Relaxed point defects in SiNi8 (I4/mmm)

Each is one defect in a periodic cell, named by the atoms that it adds and removes. Nearby atoms may have rearranged, and its site needn't be the most stable one. Unless it was free, the lattice is the bulk crystal's, which may come from another functional.

One Ni vacancy (Ni63Si8, net moment 29.6 μB), relaxed in r2SCAN:
71
Lattice="7.3513 0 -6.9765 0 -7.3513 -6.9765 -7.3513 0 -6.9765" pbc="T T T"
Ni -2.445 -7.346 -17.439
Si 0.006 -7.346 -17.435
Ni 0.001 -4.915 -17.436
Ni 1.199 -6.152 -15.687
Ni -3.7 -6.096 -15.686
Ni -1.23 -6.132 -15.682
Ni 3.676 -6.119 -15.694
Ni -1.241 -3.675 -15.692
Ni 1.232 -3.676 -15.694
Ni -4.907 -7.325 -13.953
Ni -2.459 -7.331 -13.953
Ni -2.57 -4.86 -13.953
Ni -0.016 -4.901 -13.953
Ni 2.466 -4.885 -13.953
Ni -0.001 -2.43 -13.953
Ni 1.199 -6.152 -12.219
Ni -6.129 -6.129 -12.221
Ni -3.7 -6.096 -12.22
Ni -1.23 -6.132 -12.224
Ni 3.676 -6.119 -12.212
Ni 6.152 -6.14 -12.21
Si -3.68 -3.68 -12.197
Ni -1.241 -3.675 -12.214
Ni 1.232 -3.676 -12.212
Si 3.68 -3.672 -12.207
Ni -1.206 -1.206 -12.197
Ni 1.211 -1.199 -12.21
Ni -2.445 -7.346 -10.467
Si 0.006 -7.346 -10.471
Ni -4.888 -4.888 -10.463
Ni -2.465 -4.884 -10.46
Ni 0.001 -4.915 -10.47
Ni 2.463 -4.888 -10.467
Ni 4.887 -4.884 -10.47
Ni -4.884 -2.465 -10.46
Ni -2.465 -2.465 -10.46
Ni 2.467 -2.465 -10.47
Ni 4.886 -2.465 -10.47
Ni 0.005 -2.445 -10.463
Ni 2.436 0.001 -10.46
Ni -1.199 -6.14 -8.72
Ni 1.222 -6.129 -8.708
Si -3.672 -3.672 -8.723
Ni -1.222 -3.675 -8.719
Ni 1.256 -3.7 -8.71
Si 3.671 -3.68 -8.733
Ni -6.14 -1.199 -8.72
Ni -3.675 -1.222 -8.719
Ni -1.203 -1.203 -8.715
Ni 1.22 -1.23 -8.706
Ni 3.677 -1.241 -8.715
Ni 6.145 -1.206 -8.733
Si 0.015 -7.336 -6.977
Ni -2.461 -4.882 -6.977
Ni 0.026 -4.907 -6.977
Ni 2.491 -2.57 -6.977
Ni -4.882 -2.461 -6.977
Ni -2.461 -2.461 -6.977
Ni 0.02 -2.459 -6.977
Ni 4.888 -2.463 -6.977
Si -0.002 -0.002 -6.977
Ni 2.45 -0.016 -6.977
Ni 4.921 -0.001 -6.977
Ni -1.222 -3.675 -5.234
Ni 1.256 -3.7 -5.243
Ni -3.675 -1.222 -5.234
Ni -1.203 -1.203 -5.238
Ni 1.22 -1.23 -5.247
Ni 3.677 -1.241 -5.238
Ni 0.005 -2.445 -3.49
Ni 2.436 0.001 -3.493

One Si vacancy (Ni64Si7, net moment 32.7 μB), relaxed in r2SCAN:
71
Lattice="7.3513 0 -6.9765 0 -7.3513 -6.9765 -7.3513 0 -6.9765" pbc="T T T"
Ni 0 -4.915 -17.446
Ni -3.678 -6.116 -15.697
Ni -1.207 -6.144 -15.698
Ni 1.207 -6.144 -15.698
Ni 3.678 -6.116 -15.697
Ni -1.235 -3.674 -15.697
Ni 1.235 -3.674 -15.697
Ni -2.473 -4.879 -13.953
Ni 0 -4.902 -13.953
Ni 2.473 -4.879 -13.953
Ni 0 -2.429 -13.953
Ni -6.15 -6.15 -12.231
Ni -3.678 -6.116 -12.209
Ni -1.207 -6.144 -12.208
Ni 1.207 -6.144 -12.208
Ni 3.678 -6.116 -12.209
Ni 6.15 -6.15 -12.231
Si -3.676 -3.676 -12.207
Ni -1.235 -3.674 -12.209
Ni 1.235 -3.674 -12.209
Si 3.676 -3.676 -12.207
Ni -1.202 -1.202 -12.231
Ni 1.202 -1.202 -12.231
Ni -4.887 -4.887 -10.469
Ni -2.464 -4.887 -10.461
Ni 0 -4.915 -10.46
Ni 2.464 -4.887 -10.461
Ni 4.887 -4.887 -10.469
Ni -4.887 -2.464 -10.461
Ni -2.464 -2.464 -10.469
Ni 2.464 -2.464 -10.469
Ni 4.887 -2.464 -10.461
Ni 0 -2.437 -10.47
Ni -2.437 0 -10.47
Si 0 0 -10.498
Ni 2.437 0 -10.47
Ni -1.202 -6.15 -8.698
Ni 1.202 -6.15 -8.698
Si -3.676 -3.676 -8.722
Ni -1.235 -3.678 -8.72
Ni 1.235 -3.678 -8.72
Si 3.676 -3.676 -8.722
Ni -6.15 -1.202 -8.698
Ni -3.678 -1.235 -8.72
Ni -1.207 -1.207 -8.722
Ni 1.207 -1.207 -8.722
Ni 3.678 -1.235 -8.72
Ni 6.15 -1.202 -8.698
Ni -2.449 -4.902 -6.977
Ni 0 -4.922 -6.977
Ni 2.449 -4.902 -6.977
Ni -2.473 -2.473 -6.977
Ni 2.473 -2.473 -6.977
Ni -4.902 -2.449 -6.977
Ni 0 -2.45 -6.977
Ni 4.902 -2.449 -6.977
Ni -4.922 0 -6.977
Ni -2.45 0 -6.977
Si 0 0 -6.977
Ni 2.45 0 -6.977
Ni 4.922 0 -6.977
Ni -1.235 -3.678 -5.233
Ni 1.235 -3.678 -5.233
Ni -3.678 -1.235 -5.233
Ni -1.207 -1.207 -5.231
Ni 1.207 -1.207 -5.231
Ni 3.678 -1.235 -5.233
Ni 0 -2.437 -3.483
Ni -2.437 0 -3.483
Si 0 0 -3.455
Ni 2.437 0 -3.483
